Relaxed structures from a DFT study of an ordered monolayer of the thiol C11H24S (R-SH → RS* + ½ H2, R = undecyl) on bare Cu(100)

They can include metastable forms, forms that only their symmetry keeps from distorting, and reference structures, such as a clean host or a free molecule. Many lattices were held, and may come from another functional. Learned potentials proposed many of the starting structures, and made any amorphous part.

A slab (22 C, 24 Cu, 46 H and 2 S atoms), relaxed in rev-vdW-DF2 with the first 12 atoms held:
94
Lattice="5.035 0 0 0 7.5525 0 0 0 42" pbc="T T F"
Cu 1.259 1.259 1
Cu 3.776 1.259 1
Cu 1.259 3.776 1
Cu 3.776 3.776 1
Cu 1.259 6.294 1
Cu 3.776 6.294 1
Cu 0 0 2.78
Cu 2.518 0 2.78
Cu 0 2.518 2.78
Cu 2.518 2.518 2.78
Cu 0 5.035 2.78
Cu 2.518 5.035 2.78
Cu 1.254 1.249 4.631
Cu 3.768 1.278 4.62
Cu 1.248 3.771 4.567
Cu 3.791 3.765 4.642
Cu 1.269 6.314 4.65
Cu 3.779 6.279 4.632
Cu 2.498 2.503 6.397
Cu 2.558 5.061 6.433
Cu 5.029 5.054 6.433
Cu 0.02 7.544 6.436
Cu 4.995 2.463 6.528
Cu 2.509 7.53 6.513
S 1.346 3.799 7.911
S 3.833 0.66 8.264
H 4.259 5.917 8.947
C 4.432 6.894 9.431
H 0.489 7.036 9.52
H 3.006 3.628 9.622
C 1.912 3.766 9.677
H 1.469 1.688 10.023
H 1.697 4.767 10.088
C 1.259 2.665 10.498
H 0.16 2.791 10.491
H 2.666 6.818 10.672
C 3.757 6.967 10.793
H 3.886 0.427 11.221
H 4.215 4.913 11.312
C 4.322 5.921 11.758
H 2.885 2.543 11.919
C 1.786 2.681 11.936
H 0.376 6.088 11.878
H 1.328 0.617 12.406
H 1.611 3.682 12.379
C 1.162 1.62 12.843
H 0.064 1.764 12.876
H 2.571 5.763 13.021
C 3.66 5.938 13.135
H 3.763 6.946 13.58
H 4.129 3.888 13.653
C 4.241 4.898 14.094
H 2.819 1.506 14.228
H 0.297 5.067 14.196
C 1.721 1.659 14.265
H 1.57 2.671 14.688
H 1.249 7.162 14.784
C 1.101 0.624 15.203
H 0.004 0.781 15.244
H 2.506 4.759 15.377
C 3.597 4.924 15.478
H 3.713 5.934 15.916
H 4.045 2.873 16.016
C 4.175 3.888 16.442
H 0.235 4.043 16.532
H 2.766 0.515 16.58
C 1.67 0.676 16.62
H 1.527 1.693 17.035
H 1.187 6.187 17.154
C 1.043 7.205 17.566
H 4.982 7.367 17.603
H 2.45 3.789 17.743
C 3.544 3.946 17.832
H 3.671 4.965 18.245
H 3.97 1.904 18.418
C 4.122 2.928 18.813
H 0.184 3.068 18.88
H 2.702 7.101 18.951
C 1.606 7.261 18.986
H 1.459 0.725 19.399
H 1.137 5.22 19.519
C 0.977 6.235 19.93
H 4.916 6.387 19.947
H 2.422 2.883 20.149
C 3.518 3.027 20.215
H 3.667 4.053 20.6
H 3.964 0.986 20.842
C 4.114 2.019 21.196
H 0.165 2.178 21.312
H 2.617 6.143 21.367
C 1.527 6.309 21.353
H 1.337 7.298 21.801
H 1.067 5.55 22.006
H 3.656 2.1 22.194

A slab (22 C, 24 Cu, 46 H and 2 S atoms), relaxed in rev-vdW-DF2 with the first 12 atoms held:
94
Lattice="2.5175 7.5525 0 -5.035 0 0 0 0 42" pbc="T T F"
Cu -3.776 1.259 1
Cu -1.259 1.259 1
Cu -1.259 3.776 1
Cu 1.259 3.776 1
Cu -1.259 6.294 1
Cu 1.259 6.294 1
Cu -2.518 0 2.78
Cu 0 0 2.78
Cu -2.518 2.518 2.78
Cu 0 2.518 2.78
Cu -2.517 5.035 2.78
Cu 0 5.035 2.78
Cu -3.786 1.246 4.648
Cu -1.241 1.251 4.593
Cu -1.264 3.766 4.616
Cu -1.248 6.319 4.635
Cu 1.259 6.294 4.628
Cu 1.235 3.784 4.674
Cu -2.566 2.558 6.44
Cu -2.556 5.026 6.406
Cu 0.036 7.543 6.416
Cu 0.026 2.537 6.468
Cu -0.006 5.013 6.52
Cu -2.456 7.486 6.596
S -1.297 1.298 7.902
S -1.368 5.83 8.226
H -3.24 4.518 9.04
H -1.681 3.683 9.276
C -2.206 4.642 9.406
C -1.385 1.041 9.736
H 0.824 7.543 9.87
H -4.346 0.603 10.098
H -2.196 1.691 10.102
H 0.31 2.334 10.093
C -0.062 1.344 10.425
C -2.203 5.086 10.86
H -2.718 6.059 10.96
H -0.252 6 11.133
H -0.257 4.24 11.287
H -2.832 4.359 11.412
C -0.834 5.151 11.538
C -0.213 1.33 11.95
H -0.687 0.379 12.264
H -0.917 2.128 12.256
H -3.24 0.678 12.427
H -3.434 2.434 12.376
C -3.93 1.499 12.704
C -0.968 5.271 13.057
H -1.591 6.152 13.304
H -1.536 4.396 13.433
H 0.909 6.264 13.492
H 0.995 4.5 13.55
C 0.354 5.362 13.817
C -4.111 1.527 14.222
H -4.631 0.602 14.543
H 0.247 2.36 14.495
H -2.124 0.831 14.726
H -2.283 2.589 14.686
C -2.802 1.662 14.999
C 0.161 5.398 15.333
H -0.502 6.244 15.599
H -0.38 4.485 15.651
H 1.998 6.432 15.823
H -2.901 4.671 15.853
C 1.463 5.51 16.124
C -3 1.679 16.516
H -3.52 0.75 16.826
H -3.68 2.508 16.789
H -1.012 0.988 17.02
H -1.181 2.747 16.999
C -1.696 1.812 17.301
C 1.242 5.519 17.636
H 0.719 4.588 17.931
H 0.552 6.345 17.899
H -1.813 4.836 18.189
H -1.992 6.593 18.162
C -2.509 5.656 18.451
C -1.892 1.812 18.818
H -2.395 0.873 19.121
H -2.584 2.628 19.101
H 0.108 1.154 19.301
H -0.095 2.906 19.303
C -0.587 1.96 19.599
C -2.752 5.658 19.961
H 1.55 6.447 20.208
H -3.228 4.702 20.253
H -1.019 6.845 20.54
H -0.729 5.091 20.552
C -1.477 5.87 20.774
C -0.784 1.938 21.114
H -1.231 0.984 21.443
H -1.457 2.748 21.439
H 0.171 2.06 21.65
H -1.675 5.847 21.857

A slab (22 C, 24 Cu, 46 H and 2 S atoms), relaxed in rev-vdW-DF2 with the first 12 atoms held:
94
Lattice="5.035 0 0 0 7.5525 0 0 0 42" pbc="T T F"
Cu 1.259 1.259 1
Cu 3.776 1.259 1
Cu 1.259 3.776 1
Cu 3.776 3.776 1
Cu 1.259 6.294 1
Cu 3.776 6.294 1
Cu 0 0 2.78
Cu 2.518 0 2.78
Cu 0 2.518 2.78
Cu 2.518 2.518 2.78
Cu 0 5.035 2.78
Cu 2.518 5.035 2.78
Cu 1.285 1.263 4.646
Cu 3.787 1.267 4.609
Cu 1.216 3.786 4.63
Cu 3.744 3.781 4.595
Cu 1.29 6.28 4.644
Cu 3.791 6.281 4.608
Cu 0.148 0.018 6.389
Cu 5.001 2.518 6.433
Cu 2.418 5.045 6.442
Cu 2.632 0.004 6.517
Cu 2.408 2.451 6.46
Cu 4.998 5.093 6.538
S 3.613 3.74 7.905
S 4.098 7.025 8.278
H 1.069 0.599 8.999
H 4.679 1.65 9.17
C 0.025 0.636 9.355
C 3.511 3.996 9.744
H 1.483 4.736 9.864
H 3.97 4.985 9.903
H 1.626 2.976 10.044
H 4.155 3.229 10.199
C 2.102 3.937 10.317
C 4.985 0.255 10.824
H 0.36 6.787 10.963
H 2.929 7.138 10.993
H 3.144 1.323 11.208
C 3.595 0.341 11.45
H 0.635 0.928 11.374
C 2.159 4.087 11.847
H 2.622 5.061 12.099
H 0.127 4.766 12.201
H 0.331 3.012 12.296
H 2.842 3.319 12.257
C 0.811 3.975 12.563
C 3.65 0.163 12.966
H 4.111 6.735 13.203
H 1.617 7.04 13.281
H 4.337 0.92 13.392
H 1.827 1.235 13.413
C 2.3 0.267 13.668
C 0.937 4.065 14.088
H 1.626 3.275 14.445
H 1.418 5.025 14.36
H 3.95 4.738 14.474
H 4.153 2.986 14.551
C 4.638 3.944 14.826
C 2.411 0.146 15.186
H 2.894 6.735 15.444
H 0.391 7.008 15.538
H 3.094 0.931 15.566
H 0.583 1.207 15.642
C 1.07 0.248 15.908
C 4.767 4.026 16.349
H 0.229 4.976 16.625
H 0.406 3.223 16.705
H 2.756 4.731 16.714
H 2.927 2.977 16.79
C 3.425 3.926 17.074
C 1.198 0.148 17.426
H 1.701 6.748 17.688
H 1.871 0.948 17.79
H 4.233 6.972 17.805
H 4.387 1.175 17.88
C 4.897 0.233 18.158
C 3.525 4.002 18.6
H 1.521 4.745 18.91
H 4.032 4.942 18.891
H 1.655 2.991 18.983
H 4.173 3.185 18.973
C 2.162 3.926 19.288
C 5.025 0.158 19.68
H 0.639 0.98 20.034
H 0.511 6.775 19.958
H 3.151 1.163 20.148
H 3.021 6.95 20.069
C 3.675 0.224 20.388
C 2.235 3.996 20.813
H 2.704 4.935 21.147
H 2.832 3.166 21.224
H 1.232 3.944 21.266
H 3.781 0.168 21.483

A slab (22 C, 28 Cu, 46 H and 2 S atoms), relaxed in rev-vdW-DF2 with the first 14 atoms held:
98
Lattice="-7.5525 2.5175 0 -2.5175 -5.035 0 0 0 42" pbc="T T F"
Cu -3.776 -3.776 1
Cu -8.811 -1.259 1
Cu -6.294 -1.259 1
Cu -3.776 -1.259 1
Cu -1.259 -1.259 1
Cu -6.294 1.259 1
Cu -3.776 1.259 1
Cu -7.553 -2.517 2.78
Cu -5.035 -2.518 2.78
Cu -2.518 -2.518 2.78
Cu -7.553 0 2.78
Cu -5.035 0 2.78
Cu -2.518 0 2.78
Cu 0 0 2.78
Cu -3.795 -3.755 4.606
Cu -8.804 -1.257 4.628
Cu -6.291 -1.266 4.601
Cu -1.27 -1.273 4.643
Cu -3.775 -1.255 4.672
Cu -3.771 1.247 4.675
Cu -6.281 1.266 4.651
Cu -7.506 2.476 6.418
Cu -7.572 -2.534 6.479
Cu -5.053 -2.511 6.523
Cu -2.502 -2.509 6.474
Cu -7.596 0.047 6.454
Cu -5.012 0.034 6.496
Cu -2.522 -0.039 6.499
S -3.625 -3.9 7.968
S -6.325 -1.199 7.979
H -8.228 1.071 9.459
C -3.123 -4.335 9.699
H -9.574 -1.755 9.711
H -6.038 -3.537 9.784
C -5.861 -1.389 9.773
H -4.757 -1.366 9.793
H -2.195 -0.729 10.015
C -1.095 -0.674 10.133
H -7.509 -2.692 10.277
H -6.239 -0.495 10.297
H -3.522 -3.544 10.354
C -6.406 -2.677 10.375
H -8.434 -0.595 11.527
C -0.704 -0.95 11.588
H -7.152 1.58 11.676
C -6.012 -2.837 11.848
H -4.909 -2.776 11.944
H -3.6 0.035 11.87
H -2.344 -2.279 12.065
C -1.239 -2.268 12.147
H -1.063 -0.12 12.227
H -6.408 -1.983 12.433
H -5.085 0.834 12.397
C -3.98 0.887 12.468
H -8.592 -2.132 13.599
C -8.388 0.025 13.604
H -7.282 0.027 13.68
C -3.56 0.713 13.928
H -3.703 -1.449 13.954
H -2.454 0.751 14
H -2.486 -3.789 14.136
H -1.178 -1.634 14.214
C -8.932 -1.27 14.206
H -6.445 -3.463 14.523
H -5.169 -0.622 14.487
C -4.063 -0.589 14.553
C -8.515 -1.476 15.662
H -7.408 -1.47 15.728
H -6.193 1.402 15.67
H -3.807 -2.929 16.04
C -3.641 -0.771 16.01
H -2.535 -0.75 16.078
H -7.639 2.26 16.211
C -9.049 -2.77 16.275
H -8.855 -0.614 16.268
H -5.268 -2.086 16.562
C -4.163 -2.065 16.635
H -3.993 0.094 16.606
C -8.628 -2.975 17.731
H -6.337 -0.09 17.734
H -7.521 -2.986 17.793
H -3.9 -4.408 18.105
C -3.752 -2.252 18.096
H -2.647 -2.224 18.174
H -8.954 -2.107 18.336
H -7.769 0.788 18.279
C -6.664 0.773 18.345
H -5.371 -3.583 18.624
C -4.267 -3.556 18.707
H -4.119 -1.396 18.695
C -6.242 0.566 19.799
H -5.144 0.531 19.894
C -3.858 -3.737 20.167
H -6.643 -0.376 20.207
H -2.761 -3.712 20.277
H -6.603 1.389 20.438
H -1.697 0.338 20.574
H -4.271 -2.932 20.796

A slab (22 C, 28 Cu, 46 H and 2 S atoms), relaxed in rev-vdW-DF2 with the first 14 atoms held:
98
Lattice="-7.5525 2.5175 0 -2.5175 -5.035 0 0 0 42" pbc="T T F"
Cu -3.776 -3.776 1
Cu -8.811 -1.259 1
Cu -6.294 -1.259 1
Cu -3.776 -1.259 1
Cu -1.259 -1.259 1
Cu -6.294 1.259 1
Cu -3.776 1.259 1
Cu -7.553 -2.517 2.78
Cu -5.035 -2.518 2.78
Cu -2.518 -2.518 2.78
Cu -7.553 0 2.78
Cu -5.035 0 2.78
Cu -2.518 0 2.78
Cu 0 0 2.78
Cu -6.298 -3.766 4.596
Cu -3.778 -3.802 4.637
Cu -3.797 -1.263 4.637
Cu -1.252 -1.243 4.633
Cu -6.29 1.265 4.64
Cu -8.787 -1.271 4.665
Cu -6.297 -1.246 4.67
Cu -2.517 -2.524 6.368
Cu -2.543 -4.961 6.532
Cu -7.556 -2.461 6.49
Cu -4.966 -2.52 6.492
Cu -2.517 -0.066 6.457
Cu -7.579 0.01 6.517
Cu -5.068 -0.043 6.469
S -3.795 1.213 7.927
S -7.254 1.307 8.37
H -2.067 -1.68 8.713
C -1.201 -1.542 9.387
H -8.245 -1.104 9.571
H -5.571 -0.42 9.742
H -3.97 -1.174 9.821
C -3.947 0.996 9.769
H -1.39 -0.652 10.014
H -7.075 -3.186 10.106
H -5.443 -3.917 10.165
C -8.517 -0.263 10.238
C -4.57 -0.328 10.199
H -3.027 -3.398 10.415
H -7.648 -0.084 10.899
C -2.173 -3.175 11.085
H -9.146 -2.722 11.335
H -2.484 -2.319 11.715
C -4.674 -0.39 11.731
H -4.852 -2.546 11.886
H -6.396 -1.693 11.881
C -9.435 -1.864 11.974
H -5.216 0.505 12.095
H -3.66 -0.317 12.17
H -1.414 0.008 12.25
C -5.364 -1.646 12.273
H -8.555 -1.639 12.608
C -3.049 -4.782 12.873
H -7.424 0.73 13.159
H -3.347 -3.917 13.496
C -5.393 -1.7 13.803
C -7.758 1.585 13.78
H -5.664 -3.846 13.95
H -7.166 -2.928 14.012
H -2.22 -1.677 14.01
H -4.355 -1.683 14.188
H -5.867 -0.781 14.197
C -6.116 -2.927 14.366
H -6.897 1.848 14.425
C -1.374 -1.376 14.657
H -8.18 -0.857 14.997
H -1.736 -0.514 15.251
C -8.569 -0.009 15.595
H -2.993 -3.372 15.787
C -6.097 -2.996 15.895
H -3.858 -0.104 16.075
H -5.356 0.817 16.085
H -5.05 -3.005 16.249
H -6.541 -2.072 16.308
H -7.736 0.305 16.255
C -2.183 -3.015 16.452
C -4.315 0.825 16.464
H -8.899 -2.446 16.828
H -2.607 -2.167 17.025
C -9.339 -1.618 17.412
H -1.219 -0.056 17.61
C -4.336 0.779 17.994
H -8.535 -1.252 18.078
H -4.772 -1.334 18.156
H -6.2 -0.298 18.167
C -2.945 -4.67 18.252
H -7.25 -3.301 18.387
H -3.3 0.704 18.375
C -5.165 -0.379 18.551
H -3.4 -3.87 18.86
H -7.649 2.087 18.939
C -5.187 -0.423 20.077
H -5.795 -1.262 20.451
H -4.169 -0.539 20.485
H -5.606 0.508 20.495

A slab (22 C, 28 Cu, 46 H and 2 S atoms), relaxed in rev-vdW-DF2 with the first 14 atoms held:
98
Lattice="-7.5525 2.5175 0 -2.5175 -5.035 0 0 0 42" pbc="T T F"
Cu -3.776 -3.776 1
Cu -8.811 -1.259 1
Cu -6.294 -1.259 1
Cu -3.776 -1.259 1
Cu -1.259 -1.259 1
Cu -6.294 1.259 1
Cu -3.776 1.259 1
Cu -7.553 -2.517 2.78
Cu -5.035 -2.518 2.78
Cu -2.518 -2.518 2.78
Cu -7.553 0 2.78
Cu -5.035 0 2.78
Cu -2.518 0 2.78
Cu 0 0 2.78
Cu -6.3 -3.765 4.65
Cu -8.832 -1.259 4.637
Cu -6.301 -1.272 4.646
Cu -3.777 -1.265 4.589
Cu -1.245 -1.241 4.625
Cu -6.274 1.255 4.637
Cu -3.777 -3.782 4.681
Cu -7.552 0.011 6.366
Cu -2.507 0.006 6.437
Cu -2.557 -5.002 6.541
Cu -7.533 -2.503 6.506
Cu -5.055 -2.547 6.465
Cu -2.483 -2.507 6.465
Cu -5.058 -0.011 6.477
S -3.738 -1.123 8.035
S -8.807 -2.88 8.355
H -8.366 -0.518 8.816
H -3.391 1.01 9.09
C -8.544 -1.405 9.449
C -3.502 -0.001 9.514
H -1.412 -0.508 9.738
H -6.46 -1.821 9.795
H -1.934 -3.76 10.002
H -4.451 -0.036 10.073
C -7.377 -1.659 10.395
C -2.308 -0.378 10.374
H -6.872 0.4 10.838
H -4.302 -3.381 10.887
H -7.557 -2.602 10.948
H -2.489 -1.348 10.873
C -4.566 -4.318 11.417
C -7.141 -0.521 11.392
H -2.533 -4.917 11.881
H -5.117 -1.134 11.877
H -8.083 -0.294 11.929
H -2.985 0.935 11.967
C -3.467 -4.665 12.421
C -6.049 -0.861 12.409
H -5.461 1.176 12.843
H -2.916 -2.62 12.863
H -6.345 -1.771 12.968
H -1.234 -0.548 12.972
C -3.196 -3.538 13.417
C -5.756 0.264 13.4
H -8.717 -1.596 13.898
H -3.73 -0.341 13.872
H -6.685 0.531 13.94
H -4.134 -3.289 13.952
C -2.103 -3.869 14.433
C -4.663 -0.086 14.411
H -6.616 -3.083 14.871
H -1.567 -1.82 14.883
H -9.935 -2.271 14.984
H -4.952 -1.006 14.958
C -1.84 -2.742 15.432
C -4.383 1.03 15.417
H -7.352 -0.778 15.903
H -2.347 0.46 15.887
H -2.778 -2.503 15.971
H -5.317 1.279 15.956
C -8.293 -0.554 16.443
C -3.288 0.686 16.427
H -5.295 -2.304 16.917
H -7.793 1.496 16.921
H -8.558 -1.486 16.979
H -3.56 -0.248 16.957
C -5.552 -3.241 17.449
C -8.043 0.56 17.459
H -3.509 -3.788 17.899
H -5.998 0.02 17.902
H -6.489 -3.027 17.998
H -1.428 -1.746 18.01
C -4.444 -3.573 18.45
C -6.929 0.24 18.457
H -8.926 -2.731 18.946
H -3.917 -1.516 18.962
H -7.183 -0.69 18.999
H -2.185 0.528 18.982
C -4.197 -2.457 19.466
C -6.677 1.365 19.46
H -5.102 -2.254 20.062
H -7.578 1.568 20.063
H -3.386 -2.718 20.164
H -5.857 1.116 20.152

A slab (11 C, 16 Cu, 23 H and 1 S atoms), relaxed in rev-vdW-DF2 with the first 8 atoms held:
51
Lattice="5.035 0 0 0 5.035 0 0 0 42" pbc="T T F"
Cu 1.259 1.259 1
Cu 3.776 1.259 1
Cu 1.259 3.776 1
Cu 3.776 3.776 1
Cu 0 0 2.78
Cu 2.518 0 2.78
Cu 0 2.518 2.78
Cu 2.518 2.518 2.78
Cu 1.248 1.259 4.593
Cu 3.789 1.258 4.631
Cu 1.258 3.774 4.621
Cu 3.774 3.776 4.672
Cu 2.535 2.539 6.449
Cu 2.54 5.011 6.436
Cu 5.009 2.543 6.467
Cu 5.016 5.009 6.474
S 1.376 1.24 7.962
H 3.454 2.902 9.154
H 3.111 0.392 9.399
C 2.311 1.129 9.579
C 2.884 2.471 10.003
H 2.062 3.178 10.223
H 1.611 0.721 10.327
H 4.631 1.63 10.946
H 4.926 4.14 10.872
C 3.809 2.32 11.214
C 4.401 3.638 11.709
H 3.263 1.832 12.045
H 3.584 4.322 12.011
H 1.431 0.254 12.618
H 1.156 2.778 12.569
C 0.329 3.445 12.881
C 0.907 4.747 13.431
H 4.84 2.909 13.697
H 0.082 0.377 13.751
H 2.979 1.34 14.338
H 2.698 3.871 14.275
C 1.873 4.535 14.596
C 2.452 0.8 15.149
H 1.352 3.992 15.41
H 1.625 1.466 15.462
H 4.247 4.977 16.005
H 4.486 2.45 16.07
C 3.41 0.595 16.322
C 3.972 1.901 16.881
H 2.89 0.045 17.13
H 3.136 2.55 17.201
H 0.751 1.053 17.749
C 4.936 1.689 18.048
H 0.309 2.643 18.418
H 4.43 1.191 18.892

A slab (11 C, 16 Cu, 23 H and 1 S atoms), relaxed in rev-vdW-DF2 with the first 8 atoms held:
51
Lattice="2.5175 5.035 0 -5.035 0 0 0 0 42" pbc="T T F"
Cu -3.776 1.259 1
Cu -1.259 1.259 1
Cu -1.259 3.776 1
Cu 1.259 3.776 1
Cu -2.518 0 2.78
Cu 0 0 2.78
Cu -2.518 2.518 2.78
Cu 0 2.518 2.78
Cu -3.774 1.27 4.587
Cu -1.261 1.258 4.642
Cu -1.255 3.758 4.644
Cu 1.256 3.789 4.678
Cu 2.501 5.018 6.449
Cu -2.491 2.544 6.468
Cu -0.015 2.534 6.483
Cu 0.013 5.013 6.47
S -3.788 1.107 8.024
H 0.49 4.128 9.219
H -2.039 4.249 9.305
C -3.913 0.067 9.574
C -0.035 4.628 10.057
H -1.932 0.463 10.345
H -4.43 0.682 10.327
H -0.766 2.779 10.898
H -3.274 2.714 10.977
C -0.172 3.653 11.231
C 1.166 3.172 11.791
H -0.759 4.125 12.043
H 1.753 4.043 12.143
H 0.413 1.303 12.585
H -2.098 1.224 12.724
C 1.002 2.173 12.938
C -2.711 1.681 13.526
H 0.395 2.635 13.741
H -2.127 2.548 13.892
H -0.945 4.835 14.289
H 1.574 4.794 14.489
C -2.895 0.676 14.664
C -1.581 0.199 15.28
H -3.529 1.127 15.451
H -1.02 1.074 15.665
H 0.172 3.353 16.033
H -2.355 3.266 16.191
C 0.754 4.218 16.408
C -2.962 3.719 16.996
H 0.141 4.667 17.213
H -2.379 4.584 17.363
H -3.736 1.839 17.792
C -3.152 2.712 18.13
H -2.187 2.342 18.511
H 1.34 3.166 18.974

A slab (11 C, 16 Cu, 23 H and 1 S atoms), relaxed in rev-vdW-DF2 with the first 8 atoms held:
51
Lattice="5.035 0 0 0 5.035 0 0 0 42" pbc="T T F"
Cu 1.259 1.259 1
Cu 3.776 1.259 1
Cu 1.259 3.776 1
Cu 3.776 3.776 1
Cu 0 0 2.78
Cu 2.518 0 2.78
Cu 0 2.518 2.78
Cu 2.518 2.518 2.78
Cu 1.252 1.26 4.627
Cu 3.78 1.255 4.593
Cu 3.776 3.783 4.627
Cu 1.257 3.778 4.674
Cu 2.49 2.547 6.44
Cu 0.022 2.545 6.47
Cu 0.028 5.005 6.471
Cu 2.489 5.014 6.47
S 3.737 1.298 7.92
H 1.4 2.394 9.349
H 2.649 3.632 9.352
C 3.385 1.642 9.721
C 2.317 2.716 9.879
H 3.079 0.681 10.166
H 4.345 1.938 10.173
H 5.032 3.79 11.005
H 1.239 5.034 11.004
C 2.003 3.03 11.344
C 0.925 4.106 11.52
H 1.684 2.105 11.862
H 2.927 3.351 11.861
H 3.653 0.14 12.702
H 4.9 1.381 12.702
C 0.624 4.408 12.99
C 4.59 0.446 13.205
H 0.314 3.474 13.496
H 1.559 4.715 13.496
H 2.294 1.494 14.363
H 3.534 2.74 14.354
C 4.297 0.741 14.68
C 3.223 1.814 14.873
H 0.196 1.053 15.185
H 3.987 4.842 15.187
H 2.142 4.13 15.948
H 0.907 2.88 15.96
C 2.905 2.142 16.334
C 1.822 3.215 16.479
H 3.825 2.479 16.85
H 2.582 1.223 16.861
C 1.492 3.556 17.931
H 0.705 4.325 17.996
H 1.136 2.666 18.477
H 2.379 3.938 18.463
